Relaxed surfaces of Mg2GeSe4 (I-4)

Miller indices refer to the conventional cell with roughly a = 5.8 Å, c = 10.9 Å. A slab's termination, or an adsorbate's site, needn't be the most stable one. Unless it was free, the lattice is the bulk crystal's, which may come from another functional.

A (112) slab (4 Ge, 8 Mg and 16 Se atoms), relaxed in r2SCAN+rVV10 with the first 10 atoms held:
28
Lattice="6.9253 0 0 0 7.9863 0 0 0 27.4578" pbc="T T F"
Ge 4.623 0 11.412
Mg 4.623 3.993 11.412
Mg 1.16 5.99 11.412
Se 1.223 2.139 13.685
Se 4.752 7.811 13.773
Se 4.588 4.168 14.005
Se 1.021 5.848 13.971
Mg 2.32 0 14.674
Mg 5.783 1.997 14.674
Ge 2.32 3.993 14.674
Se 6.074 1.673 7.181
Se 2.178 4.272 7.334
Se 5.488 5.183 7.275
Mg 4.03 2.845 8.146
Ge 0.139 3.695 8.179
Mg 6.072 7.383 8.377
Se 3.529 6.156 10.379
Se 3.393 1.875 10.535
Se 0.142 3.751 10.587
Se 6.878 0.112 10.688
Se 5.47 6.201 16.857
Se 2.418 3.922 17.03
Se 2.235 0.437 17.122
Se 5.739 1.878 17.523
Ge 0.055 7.777 17.836
Mg 0.008 4.313 17.889
Mg 3.037 6.223 17.982
Se 0.844 6.317 19.61

A (116) slab (7 Ge, 14 Mg and 28 Se atoms), relaxed in r2SCAN+rVV10 with the first 19 atoms held:
49
Lattice="7.9863 0 0 0 13.2484 0 0 0 26.4884" pbc="T T F"
Se 7.811 4.72 10.801
Mg 1.997 5.43 11.972
Mg 0 12.054 11.972
Ge 3.993 12.054 11.972
Se 1.855 7.976 12.276
Se 0.175 1.366 12.385
Se 6.132 7.659 12.426
Se 3.818 1.109 12.507
Mg 5.99 1.819 13.678
Ge 0 8.444 13.678
Mg 3.993 8.444 13.678
Se 5.848 4.365 13.982
Se 2.139 4.048 14.131
Se 4.168 11.004 14.091
Se 7.811 10.747 14.212
Mg 0 4.833 15.383
Ge 3.993 4.833 15.383
Mg 1.997 11.457 15.383
Se 1.855 0.754 15.687
Se 2.623 5.445 7.255
Se 6.098 6.595 7.387
Se 7.506 8.248 8.403
Mg 0.425 5.862 8.602
Se 1.528 1.909 8.716
Ge 4.031 6.655 8.745
Se 5.685 1.951 8.896
Mg 3.545 3.615 8.858
Se 3.515 8.81 9.218
Mg 3.488 0.74 9.956
Ge 7.714 2.401 10.261
Mg 5.827 9.063 10.257
Se 2.21 11.683 10.505
Se 5.885 11.637 10.554
Se 4.223 5.25 10.678
Se 6.227 0.246 15.673
Se 0.073 7.41 15.833
Se 3.741 7.164 15.926
Mg 5.856 8.266 16.781
Mg 4.211 1.16 16.87
Ge 7.884 1.285 16.989
Se 4.135 3.681 17.444
Se 0.034 3.555 17.607
Se 2.099 10.278 17.641
Se 5.711 10.347 18.112
Mg 7.962 11.348 18.381
Mg 2.093 2.157 18.63
Se 7.973 0.491 19.193
Se 3.976 0.524 19.272
Ge 3.648 11.249 19.394
